Relaxed structures from a DFT study of Rh on Si's site in SiC (P63mc)

They can include metastable forms and reference structures, such as a clean host or a free molecule. Learned potentials proposed many of the starting structures, and made any amorphous part.

A periodic cell (C200RhSi199, charge +1), relaxed in r2SCAN:
400
Lattice="15.3893 0 0 -7.6947 13.3275 0 0 0 20.1545" pbc="T T T"
Si 7.694 7.997 -0.002
C 3.077 -0.001 1.886
C 6.155 0 1.888
C 9.233 0 1.888
C 1.539 2.665 1.885
C 4.618 2.667 1.886
C 7.694 2.666 1.888
C 10.77 2.667 1.886
C 13.849 2.665 1.885
C -0.001 5.333 1.885
C 3.079 5.332 1.886
C 6.155 5.332 1.889
C 9.233 5.332 1.889
C 12.309 5.332 1.886
C -4.618 7.997 1.889
C -1.541 7.998 1.886
C 1.54 7.998 1.886
C 4.617 7.997 1.889
C 7.694 7.997 1.889
C -6.156 10.662 1.889
C -3.079 10.662 1.888
C -0.001 10.663 1.888
C 3.078 10.662 1.888
C 6.155 10.662 1.889
C 4.616 13.326 1.886
C 7.694 13.326 1.886
Si -0.001 1.773 2.505
Si 3.081 1.775 2.506
Si 6.156 1.777 2.516
Si 9.232 1.777 2.515
Si 12.307 1.775 2.506
Si -1.543 4.445 2.505
Si 1.542 4.445 2.505
Si 4.618 4.443 2.515
Si 7.694 4.443 2.517
Si 10.77 4.443 2.515
Si -3.08 7.109 2.515
Si -0.001 7.113 2.506
Si 3.079 7.109 2.515
Si 6.156 7.109 2.518
Si 9.233 7.109 2.518
Si -4.617 9.774 2.517
Si -1.539 9.776 2.515
Si 1.538 9.775 2.515
Si 4.616 9.774 2.517
Si 7.694 9.773 2.518
Si -6.156 12.438 2.515
Si -3.077 12.439 2.515
Si -0.001 12.439 2.517
Si 3.076 12.439 2.515
Si 6.155 12.438 2.515
C -0.001 1.774 4.407
C 3.086 1.772 4.406
C 6.156 1.777 4.413
C 9.232 1.777 4.413
C 12.302 1.772 4.406
C -1.542 4.444 4.407
C 1.541 4.444 4.407
C 4.616 4.443 4.415
C 7.694 4.443 4.415
C 10.772 4.443 4.415
C -3.079 7.108 4.415
C -0.001 7.118 4.406
C 3.077 7.108 4.415
C 6.155 7.108 4.415
C 9.233 7.108 4.415
C -4.617 9.774 4.415
C -1.539 9.775 4.413
C 1.538 9.775 4.413
C 4.616 9.774 4.415
C 7.694 9.774 4.415
C -6.156 12.439 4.415
C -3.077 12.439 4.413
C -0.001 12.439 4.414
C 3.076 12.439 4.413
C 6.155 12.439 4.415
Si 6.156 0 5.036
Si 9.232 0 5.036
Si 1.543 2.663 4.993
Si 4.622 2.667 5.032
Si 7.694 2.666 5.035
Si 10.766 2.667 5.032
Si 13.845 2.663 4.993
Si -0.001 5.337 4.993
Si 3.082 5.334 5.034
Si 6.157 5.333 5.037
Si 9.231 5.333 5.037
Si 12.306 5.334 5.034
Si -1.543 8.001 5.032
Si 1.542 8.001 5.032
Si 4.618 7.998 5.037
Si 7.694 7.997 5.037
Si 10.77 7.998 5.037
Si -3.079 10.662 5.035
Si -0.001 10.664 5.036
Si 3.077 10.662 5.035
Si 6.155 10.66 5.037
Si 9.233 10.66 5.037
Si -4.615 13.323 5.032
Si 4.614 13.323 5.032
Si 7.694 13.323 5.034
C 6.156 0 6.927
C 9.232 0 6.927
C 1.619 2.619 6.893
C 13.769 2.619 6.893
C 4.627 2.662 6.924
C 7.694 2.664 6.925
C 10.761 2.662 6.924
C 3.083 5.335 6.929
C 6.157 5.332 6.928
C 9.231 5.332 6.928
C 12.305 5.335 6.929
C -0.001 5.425 6.893
C -4.619 7.998 6.928
C -1.542 8.009 6.924
C 1.541 8.009 6.924
C 4.618 7.998 6.928
C 7.694 7.997 6.928
C -6.156 10.66 6.928
C -3.077 10.664 6.925
C -0.001 10.664 6.927
C 3.075 10.664 6.925
C 6.155 10.66 6.928
C -4.608 13.32 6.924
C 4.607 13.32 6.924
C 7.694 13.321 6.929
Rh -0.001 3.555 7.536
Si 1.542 0.851 7.573
Si 4.622 0.885 7.562
Si 7.694 0.888 7.559
Si 10.766 0.885 7.562
Si 13.846 0.851 7.573
Si 3.112 3.571 7.573
Si 6.163 3.558 7.562
Si 9.225 3.558 7.561
Si 12.276 3.57 7.573
Si -1.571 6.242 7.573
Si 1.57 6.242 7.573
Si 4.626 6.226 7.561
Si 7.694 6.222 7.56
Si 10.762 6.226 7.561
Si -3.086 8.891 7.561
Si -0.001 8.892 7.562
Si 3.085 8.891 7.562
Si 6.157 8.884 7.56
Si 9.231 8.884 7.56
Si -4.617 11.542 7.561
Si 4.616 11.542 7.562
Si 7.694 11.54 7.561
Si -1.538 11.552 7.559
Si 1.537 11.552 7.559
C 1.542 0.882 9.459
C 4.617 0.888 9.455
C 7.694 0.889 9.454
C 10.771 0.888 9.455
C 13.847 0.882 9.459
C 0 3.554 9.539
C 3.085 3.555 9.459
C 6.157 3.555 9.455
C 9.231 3.555 9.455
C 12.304 3.555 9.459
C -1.544 6.226 9.459
C 1.542 6.226 9.459
C 4.617 6.221 9.455
C 7.694 6.22 9.455
C 10.771 6.221 9.455
C -3.08 8.887 9.455
C -0.001 8.887 9.455
C 3.079 8.887 9.455
C 6.156 8.885 9.455
C 9.233 8.885 9.455
C -4.617 11.549 9.455
C 4.616 11.549 9.455
C 7.694 11.55 9.455
C -1.539 11.551 9.454
C 1.538 11.551 9.454
Si 6.157 -0.001 10.08
Si 9.231 -0.001 10.08
Si 1.565 2.651 10.091
Si 4.625 2.663 10.083
Si 7.694 2.665 10.08
Si 10.763 2.663 10.083
Si 13.824 2.651 10.091
Si 3.083 5.335 10.086
Si 6.157 5.332 10.081
Si 9.231 5.332 10.081
Si 12.305 5.335 10.086
Si -0.001 5.362 10.091
Si -4.619 7.998 10.081
Si -1.542 8.006 10.083
Si 1.541 8.006 10.083
Si 4.618 7.998 10.081
Si 7.694 7.997 10.08
Si -6.156 10.66 10.081
Si -3.077 10.663 10.08
Si -0.001 10.665 10.08
Si 3.076 10.663 10.08
Si 6.155 10.66 10.081
Si -4.611 13.322 10.083
Si 4.609 13.322 10.083
Si 7.694 13.321 10.086
C -0.001 -0.001 11.969
C 3.079 -0.001 11.969
C 6.156 0 11.967
C 9.233 0 11.967
C 12.31 -0.001 11.969
C 1.54 2.665 11.974
C 4.618 2.665 11.969
C 7.694 2.666 11.967
C 10.77 2.665 11.969
C 13.848 2.665 11.973
C -3.079 5.332 11.969
C -0.001 5.334 11.973
C 3.078 5.332 11.969
C 6.155 5.332 11.968
C 9.233 5.332 11.968
C -4.618 7.997 11.968
C -1.54 7.999 11.969
C 1.539 7.999 11.969
C 4.617 7.997 11.968
C 7.694 7.997 11.967
C -6.156 10.662 11.968
C -3.078 10.663 11.967
C 0 10.663 11.967
C 3.077 10.662 11.967
C 6.155 10.662 11.968
Si -0.001 1.774 12.602
Si 3.084 1.774 12.603
Si 6.157 1.776 12.6
Si 9.231 1.776 12.6
Si 12.305 1.774 12.603
Si -1.542 4.444 12.602
Si 1.541 4.444 12.602
Si 4.619 4.443 12.601
Si 7.694 4.443 12.6
Si 10.769 4.443 12.601
Si -3.08 7.111 12.601
Si 0 7.116 12.603
Si 3.079 7.111 12.601
Si 6.156 7.109 12.6
Si 9.232 7.109 12.6
Si -4.617 9.774 12.6
Si -1.539 9.776 12.6
Si 1.539 9.776 12.6
Si 4.616 9.774 12.6
Si 7.694 9.773 12.6
Si -6.155 12.437 12.601
Si -3.077 12.438 12.6
Si -0.001 12.439 12.6
Si 3.075 12.438 12.6
Si 6.154 12.437 12.601
C 0 1.777 14.493
C 3.078 1.777 14.495
C 6.156 1.777 14.494
C 9.233 1.777 14.494
C 12.31 1.777 14.495
C -1.54 4.443 14.493
C 1.539 4.443 14.493
C 4.617 4.443 14.494
C 7.694 4.443 14.493
C 10.772 4.443 14.494
C -3.078 7.109 14.494
C 0 7.109 14.495
C 3.077 7.109 14.494
C 6.155 7.108 14.493
C 9.233 7.108 14.493
C -4.617 9.774 14.493
C -1.539 9.774 14.494
C 1.538 9.774 14.494
C 4.616 9.774 14.493
C 7.694 9.774 14.493
C -6.156 12.439 14.494
C -3.078 12.439 14.494
C 0 12.439 14.493
C 3.077 12.439 14.494
C 6.155 12.439 14.494
Si 0 -0.001 15.117
Si 3.078 -0.001 15.118
Si 6.156 0 15.117
Si 9.233 0 15.117
Si 12.31 -0.001 15.118
Si -1.54 2.666 15.117
Si 1.539 2.666 15.117
Si 4.618 2.666 15.118
Si 7.694 2.666 15.117
Si 10.771 2.666 15.118
Si -3.079 5.332 15.117
Si 0 5.332 15.117
Si 3.078 5.332 15.117
Si 6.156 5.332 15.117
Si 9.232 5.332 15.117
Si -4.618 7.997 15.117
Si -1.54 7.998 15.118
Si 1.539 7.998 15.118
Si 4.617 7.997 15.117
Si 7.694 7.997 15.117
Si -6.156 10.662 15.117
Si -3.078 10.662 15.117
Si 0 10.663 15.117
Si 3.077 10.662 15.117
Si 6.155 10.662 15.117
C 0 0 17.005
C 3.078 0 17.005
C 6.155 0 17.005
C 9.233 0 17.005
C 12.311 0 17.005
C -1.54 2.666 17.005
C 1.539 2.666 17.005
C 4.617 2.666 17.005
C 7.694 2.666 17.005
C 10.772 2.666 17.005
C -3.079 5.332 17.005
C 0 5.332 17.005
C 3.078 5.332 17.005
C 6.155 5.331 17.005
C 9.233 5.331 17.005
C -4.618 7.997 17.005
C -1.54 7.997 17.005
C 1.539 7.997 17.005
C 4.616 7.997 17.005
C 7.694 7.997 17.005
C -6.156 10.662 17.005
C -3.078 10.662 17.005
C 0 10.663 17.005
C 3.077 10.662 17.005
C 6.155 10.662 17.005
Si 1.539 0.888 17.634
Si 4.617 0.889 17.635
Si 7.694 0.889 17.635
Si 10.772 0.889 17.635
Si 13.85 0.888 17.634
Si 0 3.554 17.633
Si 3.078 3.555 17.634
Si 6.156 3.555 17.635
Si 9.233 3.555 17.635
Si 12.31 3.555 17.634
Si -1.54 6.22 17.634
Si 1.539 6.22 17.634
Si 4.617 6.22 17.635
Si 7.694 6.22 17.635
Si 10.771 6.22 17.635
Si -3.079 8.886 17.635
Si 0 8.886 17.635
Si 3.078 8.886 17.635
Si 6.155 8.885 17.635
Si 9.233 8.885 17.635
Si -4.617 11.55 17.635
Si -1.539 11.551 17.635
Si 1.539 11.551 17.635
Si 4.616 11.55 17.635
Si 7.694 11.55 17.635
C 1.538 0.888 19.53
C 4.616 0.889 19.53
C 7.694 0.889 19.531
C 10.772 0.889 19.53
C 13.85 0.888 19.529
C -0.001 3.554 19.529
C 3.078 3.555 19.53
C 6.156 3.555 19.53
C 9.233 3.555 19.53
C 12.31 3.555 19.529
C -1.54 6.22 19.529
C 1.539 6.22 19.529
C 4.617 6.22 19.53
C 7.694 6.22 19.531
C 10.771 6.22 19.53
C -3.079 8.886 19.53
C 0 8.886 19.53
C 3.078 8.886 19.53
C 6.155 8.885 19.531
C 9.233 8.885 19.531
C -4.617 11.55 19.53
C -1.54 11.551 19.531
C 1.539 11.551 19.531
C 4.616 11.55 19.53
C 7.694 11.55 19.53
Si -0.001 -0.001 20.149
Si 3.078 -0.001 20.15
Si 12.311 -0.001 20.15
Si -1.54 2.666 20.147
Si 1.539 2.665 20.147
Si 4.617 2.666 20.15
Si 10.771 2.666 20.15
Si -3.08 5.332 20.149
Si -0.001 5.332 20.147
Si 3.079 5.332 20.149
Si -1.54 7.998 20.15
Si 1.539 7.998 20.15
Si 6.156 0 20.152
Si 9.233 0 20.152
Si 7.694 2.666 20.152
Si 6.156 5.332 20.152
Si 9.233 5.332 20.152
Si -4.618 7.997 20.152
Si 4.617 7.997 20.152
Si -6.156 10.662 20.152
Si -3.078 10.662 20.152
Si 0 10.663 20.152
Si 3.077 10.662 20.152
Si 6.155 10.662 20.152

A periodic cell (C200RhSi199, net moment 1 μB), relaxed in r2SCAN:
400
Lattice="15.3893 0 0 -7.6947 13.3275 0 0 0 20.1545" pbc="T T T"
Si 6.156 0 -0.002
Si 9.233 0 -0.002
Si 7.694 2.666 -0.002
Si 6.156 5.332 -0.001
Si 9.233 5.332 -0.001
Si -4.618 7.997 -0.001
Si 4.617 7.997 -0.001
Si 7.694 7.997 -0.001
Si -6.156 10.662 -0.001
Si -3.079 10.662 -0.002
Si 0 10.662 -0.002
Si 3.078 10.662 -0.002
Si 6.156 10.662 -0.001
C 6.156 0 1.887
C 9.233 0 1.887
C 1.54 2.665 1.882
C 4.619 2.667 1.883
C 7.694 2.666 1.888
C 10.769 2.667 1.883
C 13.848 2.665 1.882
C 0 5.333 1.882
C 3.08 5.333 1.883
C 6.156 5.332 1.889
C 9.233 5.332 1.889
C 12.309 5.333 1.883
C -4.618 7.997 1.889
C -1.542 7.999 1.883
C 1.541 7.999 1.883
C 4.617 7.997 1.889
C 7.694 7.997 1.889
C -6.156 10.662 1.889
C -3.078 10.662 1.888
C 0 10.663 1.887
C 3.078 10.662 1.888
C 6.156 10.662 1.889
C -4.617 13.325 1.883
C 4.616 13.325 1.883
C 7.694 13.325 1.883
Si 0 1.774 2.508
Si 3.083 1.774 2.507
Si 6.156 1.777 2.517
Si 9.233 1.777 2.517
Si 12.306 1.774 2.507
Si -1.542 4.444 2.508
Si 1.541 4.444 2.508
Si 4.617 4.443 2.517
Si 7.694 4.443 2.519
Si 10.772 4.443 2.517
Si -3.078 7.108 2.517
Si 0 7.114 2.507
Si 3.078 7.108 2.517
Si 6.156 7.108 2.519
Si 9.233 7.108 2.519
Si -4.617 9.774 2.519
Si -1.539 9.774 2.517
Si 1.539 9.774 2.517
Si 4.617 9.774 2.519
Si 7.694 9.774 2.519
Si -6.156 12.439 2.517
Si -3.078 12.439 2.517
Si 0 12.439 2.518
Si 3.077 12.439 2.517
Si 6.155 12.439 2.517
C 0 1.773 4.399
C 3.087 1.772 4.394
C 6.157 1.777 4.413
C 9.232 1.777 4.413
C 12.301 1.772 4.394
C -1.543 4.445 4.399
C 1.543 4.445 4.399
C 4.616 4.443 4.414
C 7.694 4.443 4.415
C 10.772 4.443 4.414
C -3.078 7.108 4.414
C 0 7.119 4.394
C 3.077 7.108 4.414
C 6.155 7.108 4.415
C 9.233 7.108 4.415
C -4.617 9.774 4.415
C -1.54 9.775 4.413
C 1.539 9.775 4.413
C 4.617 9.774 4.415
C 7.694 9.774 4.415
C -6.156 12.44 4.414
C -3.077 12.438 4.413
C 0 12.439 4.414
C 3.077 12.438 4.413
C 6.156 12.44 4.414
Si 0 0.002 5.035
Si 3.079 0.001 5.031
Si 6.156 0 5.036
Si 9.233 0 5.036
Si 12.31 0.001 5.031
Si -1.54 2.666 5.004
Si 1.539 2.666 5.004
Si 4.616 2.664 5.031
Si 7.694 2.665 5.036
Si 10.772 2.664 5.031
Si -3.077 5.33 5.035
Si 0 5.332 5.004
Si 3.076 5.33 5.035
Si 6.155 5.331 5.038
Si 9.233 5.331 5.038
Si -4.617 7.997 5.038
Si -1.538 7.997 5.031
Si 1.537 7.997 5.031
Si 4.616 7.997 5.038
Si 7.694 7.997 5.038
Si -6.156 10.662 5.038
Si -3.078 10.662 5.036
Si 0 10.662 5.036
Si 3.077 10.662 5.036
Si 6.155 10.662 5.038
C 6.156 0 6.926
C 9.232 0 6.926
C 1.621 2.618 6.865
C 13.768 2.618 6.865
C 4.626 2.662 6.924
C 7.694 2.664 6.926
C 10.762 2.662 6.924
C 3.08 5.333 6.928
C 6.156 5.332 6.928
C 9.232 5.332 6.928
C 12.308 5.333 6.928
C 0 5.426 6.865
C -4.618 7.997 6.928
C -1.541 8.007 6.924
C 1.541 8.007 6.924
C 4.618 7.997 6.928
C 7.694 7.997 6.928
C -6.156 10.661 6.928
C -3.077 10.663 6.926
C 0 10.663 6.926
C 3.076 10.663 6.926
C 6.156 10.661 6.928
C -4.609 13.321 6.924
C 4.608 13.321 6.924
C 7.694 13.325 6.929
Si 1.542 0.87 7.567
Si 4.619 0.887 7.56
Si 7.694 0.888 7.558
Si 10.769 0.887 7.56
Si 13.847 0.87 7.567
Rh 0 3.554 7.561
Si 3.095 3.561 7.567
Si 6.16 3.556 7.56
Si 9.229 3.556 7.56
Si 12.294 3.561 7.567
Si -1.554 6.232 7.567
Si 1.553 6.232 7.567
Si 4.62 6.222 7.56
Si 7.694 6.221 7.559
Si 10.769 6.222 7.56
Si -3.082 8.888 7.56
Si 0 8.889 7.56
Si 3.081 8.888 7.56
Si 6.156 8.885 7.559
Si 9.233 8.885 7.559
Si -4.617 11.546 7.56
Si 4.616 11.546 7.56
Si 7.694 11.547 7.56
Si -1.538 11.551 7.558
Si 1.538 11.551 7.558
C 1.54 0.89 9.459
C 4.617 0.888 9.455
C 7.694 0.889 9.454
C 10.772 0.888 9.455
C 13.849 0.89 9.459
C 3.077 3.553 9.459
C 6.156 3.554 9.455
C 9.233 3.554 9.455
C 12.311 3.553 9.459
C -1.538 6.22 9.459
C 1.537 6.22 9.459
C 4.616 6.219 9.456
C 7.694 6.22 9.455
C 10.773 6.219 9.456
C -3.078 8.886 9.455
C 0 8.886 9.455
C 3.078 8.886 9.455
C 6.155 8.885 9.455
C 9.233 8.885 9.455
C -4.617 11.55 9.455
C -1.539 11.551 9.454
C 1.539 11.551 9.454
C 4.616 11.55 9.455
C 7.694 11.552 9.456
C 0 3.554 9.632
Si 0 0.002 10.082
Si 3.078 0 10.08
Si 6.156 0 10.078
Si 9.233 0 10.078
Si 12.31 0 10.08
Si 1.542 2.664 10.108
Si 4.617 2.665 10.08
Si 7.694 2.665 10.078
Si 10.772 2.665 10.08
Si 13.847 2.664 10.108
Si -3.077 5.33 10.082
Si 0 5.335 10.108
Si 3.076 5.33 10.082
Si 6.155 5.331 10.079
Si 9.233 5.331 10.079
Si -4.617 7.997 10.079
Si -1.539 7.998 10.08
Si 1.538 7.998 10.08
Si 4.616 7.997 10.079
Si 7.694 7.997 10.078
Si -6.156 10.662 10.079
Si -3.078 10.662 10.078
Si 0 10.663 10.078
Si 3.077 10.662 10.078
Si 6.156 10.662 10.079
C 0 0.001 11.971
C 3.079 -0.001 11.97
C 6.156 0 11.967
C 9.233 0 11.967
C 12.309 -0.001 11.97
C 1.551 2.658 11.995
C 4.618 2.665 11.97
C 7.694 2.666 11.967
C 10.77 2.665 11.97
C 13.837 2.658 11.995
C -3.078 5.331 11.971
C 0 5.346 11.995
C 3.077 5.331 11.971
C 6.155 5.331 11.967
C 9.233 5.331 11.967
C -4.617 7.997 11.967
C -1.539 7.999 11.97
C 1.539 7.999 11.97
C 4.616 7.997 11.967
C 7.694 7.997 11.967
C -6.156 10.662 11.967
C -3.078 10.662 11.967
C 0 10.663 11.967
C 3.077 10.662 11.967
C 6.155 10.662 11.967
Si 0 1.777 12.607
Si 3.084 1.774 12.611
Si 6.157 1.777 12.598
Si 9.232 1.777 12.598
Si 12.305 1.774 12.611
Si -1.539 4.443 12.607
Si 1.539 4.443 12.607
Si 4.617 4.442 12.599
Si 7.694 4.443 12.597
Si 10.772 4.442 12.599
Si -3.078 7.109 12.599
Si 0 7.116 12.611
Si 3.077 7.109 12.599
Si 6.155 7.108 12.597
Si 9.233 7.108 12.597
Si -4.617 9.774 12.597
Si -1.54 9.775 12.598
Si 1.539 9.775 12.598
Si 4.616 9.774 12.597
Si 7.694 9.774 12.597
Si -6.155 12.439 12.599
Si -3.077 12.438 12.598
Si 0 12.439 12.597
Si 3.077 12.438 12.598
Si 6.155 12.439 12.599
C 0 1.776 14.501
C 3.082 1.774 14.503
C 6.156 1.777 14.494
C 9.232 1.777 14.494
C 12.306 1.774 14.503
C -1.54 4.443 14.501
C 1.54 4.443 14.501
C 4.617 4.442 14.495
C 7.694 4.443 14.493
C 10.772 4.442 14.495
C -3.078 7.109 14.495
C 0 7.114 14.503
C 3.077 7.109 14.495
C 6.155 7.108 14.493
C 9.233 7.108 14.493
C -4.617 9.774 14.493
C -1.539 9.775 14.494
C 1.539 9.775 14.494
C 4.616 9.774 14.493
C 7.694 9.774 14.493
C -6.155 12.439 14.495
C -3.077 12.439 14.494
C 0 12.439 14.493
C 3.077 12.439 14.494
C 6.155 12.439 14.495
Si 0 -0.001 15.118
Si 6.156 0 15.116
Si 9.233 0 15.116
Si 1.54 2.665 15.119
Si 4.619 2.665 15.119
Si 7.694 2.666 15.116
Si 10.77 2.665 15.119
Si 13.848 2.665 15.119
Si -3.079 5.332 15.118
Si 0 5.333 15.119
Si 3.078 5.332 15.118
Si 6.156 5.331 15.116
Si 9.233 5.331 15.116
Si -4.617 7.997 15.116
Si -1.54 7.999 15.119
Si 1.539 7.999 15.119
Si 4.617 7.997 15.116
Si 7.694 7.997 15.116
Si -6.156 10.662 15.116
Si -3.078 10.662 15.116
Si 0 10.663 15.116
Si 3.077 10.662 15.116
Si 6.155 10.662 15.116
Si -4.616 13.326 15.119
Si 4.615 13.326 15.119
C 0 -0.001 17.006
C 6.156 0 17.005
C 9.233 0 17.005
C -1.54 2.665 17.007
C 1.539 2.665 17.007
C 4.618 2.666 17.007
C 7.694 2.666 17.005
C 10.771 2.666 17.007
C -3.079 5.332 17.006
C 0 5.332 17.007
C 3.079 5.332 17.006
C 6.156 5.332 17.005
C 9.233 5.332 17.005
C -4.618 7.997 17.005
C -1.54 7.998 17.007
C 1.54 7.998 17.007
C 4.617 7.997 17.005
C 7.694 7.997 17.005
C -6.156 10.662 17.005
C -3.078 10.662 17.005
C 0 10.663 17.005
C 3.078 10.662 17.005
C 6.156 10.662 17.005
C -4.617 13.326 17.007
C 4.616 13.326 17.007
Si 1.539 0.888 17.635
Si 4.617 0.888 17.635
Si 7.694 0.889 17.635
Si 10.772 0.888 17.635
Si 13.85 0.888 17.635
Si 0 3.554 17.635
Si 3.078 3.555 17.635
Si 6.156 3.555 17.635
Si 9.232 3.555 17.635
Si 12.31 3.555 17.635
Si -1.54 6.22 17.635
Si 1.539 6.22 17.635
Si 4.618 6.22 17.635
Si 7.694 6.22 17.635
Si 10.771 6.22 17.635
Si -3.079 8.886 17.635
Si 0 8.886 17.635
Si 3.079 8.886 17.635
Si 6.156 8.885 17.635
Si 9.233 8.885 17.635
Si -4.617 11.549 17.635
Si 4.617 11.549 17.635
Si 7.694 11.55 17.635
Si -1.539 11.551 17.635
Si 1.539 11.551 17.635
C 1.539 0.888 19.529
C 4.617 0.889 19.53
C 7.694 0.889 19.53
C 10.772 0.889 19.53
C 13.85 0.888 19.529
C 0 3.554 19.528
C 3.079 3.555 19.529
C 6.157 3.555 19.53
C 9.232 3.555 19.53
C 12.31 3.555 19.529
C -1.54 6.22 19.529
C 1.54 6.22 19.529
C 4.618 6.221 19.53
C 7.694 6.22 19.531
C 10.771 6.221 19.53
C -3.08 8.886 19.53
C 0 8.886 19.53
C 3.079 8.886 19.53
C 6.156 8.885 19.531
C 9.233 8.885 19.531
C -4.617 11.549 19.53
C 4.617 11.549 19.53
C 7.694 11.549 19.53
C -1.539 11.551 19.53
C 1.539 11.551 19.53
Si -1.54 2.665 20.149
Si 1.539 2.665 20.149
Si 0 5.332 20.149
Si 4.618 2.667 20.15
Si 10.771 2.667 20.15
Si -3.08 5.332 20.15
Si 3.079 5.332 20.15
Si -1.541 7.998 20.15
Si 1.54 7.998 20.15
Si -7.695 13.326 20.15
Si -4.617 13.326 20.15
Si 4.616 13.326 20.15
